Relaxed crystal structures

Cr3Zn2C (P-3m1), relaxed in r2SCAN:
{"group": "P-3m1", "cell": {"a": 2.815, "c": 10.976}, "sites": [["Cr", "1b", 0, 0, 0.5], ["Cr", "2d", "1/3", "2/3", 0.1054], ["Zn", "2d", "2/3", "1/3", 0.3013], ["C", "1a", 0, 0, 0]]}
